Relaxed structures: Fm-3m Ir(110) on Fm-3m Co2MnGa(110)

2 cells of Ir(110) on 1 of Co2MnGa(110), with [001] along [1-10]; the film is strained by +4.4% and +4.4% in the plane and −1.8% along its normal. The learned potential PET-MAD placed the film on the substrate, for up to three pairs of terminations. DFT then relaxed up to 6 Å on each side of the interface, with the rest of the substrate held and the rest of the film rigid, and the same atoms of each slab alone.

The interface (Co12Ga6Ir18Mn6), relaxed in r2SCAN+rVV10:
42
Lattice="4.0022 0 0 0 5.6599 0 0 0 35.84" pbc="T T F"
Ga 2.001 0 6.715
Co 0 1.415 6.715
Mn 2.001 2.83 6.715
Co 0 4.245 6.715
Mn 0 0 8.716
Co 2.001 1.415 8.716
Ga 0 2.83 8.716
Co 2.001 4.245 8.716
Ga 2.001 0 10.717
Co 0 1.415 10.717
Mn 2.001 2.83 10.717
Co 0 4.245 10.717
Mn 0 0 12.698
Co 2.001 1.409 12.743
Ga 0 2.83 12.683
Co 2.001 4.251 12.743
Co 0.001 1.403 14.671
Co 0.001 4.257 14.671
Ga 2.002 0 14.772
Mn 2.002 2.83 14.787
Mn 0.001 0 16.61
Ga 0.001 2.83 16.576
Co 2.002 1.47 17.103
Co 2.002 4.19 17.103
Ir 0.001 1.418 18.691
Ir 0.001 4.242 18.691
Ir 2.002 0 19.875
Ir 2.002 2.83 19.867
Ir 0.001 1.411 21.261
Ir 0.001 4.249 21.261
Ir 2.003 0 22.569
Ir 2.003 2.83 22.568
Ir 0 1.415 23.911
Ir 0 4.245 23.911
Ir 2.002 0 25.225
Ir 2.002 2.83 25.225
Ir 0.005 1.417 26.564
Ir 0.005 4.247 26.564
Ir 2.005 0 27.988
Ir 2.005 2.83 27.988
Ir 0.003 1.419 29.088
Ir 0.003 4.249 29.088

The strained slab of Fm-3m Ir(110) alone (Ir18), relaxed in r2SCAN+rVV10:
18
Lattice="4.0022 0 0 0 5.6599 0 0 0 24" pbc="T T F"
Ir 0.001 1.41 6.864
Ir 0.001 4.248 6.864
Ir 2.001 0 7.948
Ir 2.001 2.83 7.95
Ir 0.001 1.415 9.382
Ir 0.001 4.244 9.382
Ir 2.003 -0.001 10.684
Ir 2.002 2.829 10.684
Ir 0 1.414 12.002
Ir 0 4.244 12.002
Ir 2.001 0 13.317
Ir 2.001 2.83 13.317
Ir 0.005 1.416 14.656
Ir 0.005 4.246 14.656
Ir 2.004 2.829 16.079
Ir 2.004 5.659 16.079
Ir 0.003 1.419 17.18
Ir 0.003 4.249 17.18
